Relaxed crystal structures

Fe6SiAs2 (P-62m), relaxed in r2SCAN:
{"group": "P-62m", "cell": {"a": 6.338, "c": 3.255}, "sites": [["Fe", "3f", 0.2557, 0, 0], ["Fe", "3g", 0.6115, 0, 0.5], ["As", "2c", "1/3", "2/3", 0], ["Si", "1b", 0, 0, 0.5]]}

FeCoSi (P-62m), relaxed in r2SCAN:
{"group": "P-62m", "cell": {"a": 5.917, "c": 3.373}, "sites": [["Co", "3f", 0.2543, 0, 0], ["Fe", "3g", 0.5863, 0, 0.5], ["Si", "2c", "1/3", "2/3", 0], ["Si", "1b", 0, 0, 0.5]]}

WFe6Si (P4/mmm), relaxed in r2SCAN:
{"group": "P4/mmm", "cell": {"a": 4.056, "c": 5.691}, "sites": [["W", "1a", 0, 0, 0], ["Si", "1d", 0.5, 0.5, 0.5], ["Fe", "1c", 0.5, 0.5, 0], ["Fe", "1b", 0, 0, 0.5], ["Fe", "4i", 0, 0.5, 0.2561]]}

TaFe4Si (P63mc), relaxed in r2SCAN:
{"group": "P6_3mc", "cell": {"a": 4.745, "c": 7.691}, "sites": [["Ta", "2b", "1/3", "2/3", 0.063], ["Fe", "2b", "1/3", "2/3", 0.4362], ["Fe", "6c", 0.8297, 0.1703, 0.2485], ["Si", "2a", 0, 0, -0.0037]]}

W3Fe7Si2 (P3m1), relaxed in r2SCAN:
{"group": "P3m1", "cell": {"a": 4.712, "c": 7.747}, "sites": [["W", "1b", "1/3", "2/3", 0.063], ["Fe", "1b", "1/3", "2/3", 0.4347], ["W", "1c", "2/3", "1/3", 0.5673], ["W", "1c", "2/3", "1/3", 0.9425], ["Fe", "3d", 0.8306, 0.1694, 0.2569], ["Fe", "3d", 0.1701, 0.8299, 0.7524], ["Si", "1a", 0, 0, 0.0045], ["Si", "1a", 0, 0, 0.5045]]}

TaFe4Si (Cmc21), relaxed in r2SCAN:
{"group": "Cmc2_1", "cell": {"a": 4.747, "b": 8.211, "c": 7.727}, "sites": [["Ta", "4a", 0, 0.6671, 0.063], ["Fe", "4a", 0, 0.6654, 0.4402], ["Fe", "4a", 0, 0.0024, -0.001], ["Fe", "8b", 0.2456, 0.4152, 0.2501], ["Si", "4a", 0, 0.1687, 0.2523]]}

W2Fe8Si5 (P42/mnm), relaxed in r2SCAN:
{"group": "P4_2/mnm", "cell": {"a": 8.931, "c": 4.546}, "sites": [["Si", "2a", 0, 0, 0], ["W", "4f", 0.395, 0.395, 0], ["Fe", "8i", 0.4635, 0.1254, 0], ["Si", "8i", 0.7267, 0.0643, 0], ["Fe", "8j", 0.1838, 0.1838, 0.25]]}

ThFe4Si (P3m1), relaxed in r2SCAN:
{"group": "P3m1", "cell": {"a": 5.222, "c": 3.908}, "sites": [["Th", "1a", 0, 0, 0], ["Fe", "1b", "1/3", "2/3", 0.017], ["Fe", "3d", 0.5007, 0.4993, 0.4829], ["Si", "1c", "2/3", "1/3", 0.9791]]}

WFe5Si2 (P-4m2), relaxed in r2SCAN:
{"group": "P-4m2", "cell": {"a": 4.559, "c": 4.668}, "sites": [["W", "1a", 0, 0, 0], ["Fe", "1d", 0, 0, 0.5], ["Si", "2g", 0, 0.5, 0.732], ["Fe", "4k", 0.2505, 0.5, 0.247]]}

WFe5Si (Amm2), relaxed in r2SCAN:
{"group": "Amm2", "cell": {"a": 4.621, "b": 4.591, "c": 7.996}, "sites": [["W", "2a", 0, 0, 0.3333], ["Fe", "2a", 0, 0, 0.6705], ["Fe", "4c", 0.2452, 0, 0.0049], ["Si", "2b", 0.5, 0, 0.506], ["Fe", "4e", 0.5, 0.2518, 0.2535]]}

Fe2CoSi (P4/nmm), relaxed in r2SCAN:
{"group": "P4/nmm", "origin": 2, "cell": {"a": 3.926, "c": 5.656}, "sites": [["Fe", "2a", 0.75, 0.25, 0], ["Co", "2b", 0.75, 0.25, 0.5], ["Si", "2c", 0.25, 0.25, 0.2556], ["Fe", "2c", 0.25, 0.25, 0.7529]]}
